Relaxed crystal structures

Y4Mn3Co3Al2 (P-6m2), relaxed in r2SCAN:
{"group": "P-6m2", "cell": {"a": 5.354, "c": 8.792}, "sites": [["Y", "2h", "1/3", "2/3", 0.1958], ["Y", "2i", "2/3", "1/3", 0.323], ["Mn", "3j", 0.8328, 0.1672, 0], ["Co", "3k", 0.1764, 0.8236, 0.5], ["Al", "2g", 0, 0, 0.2611]]}
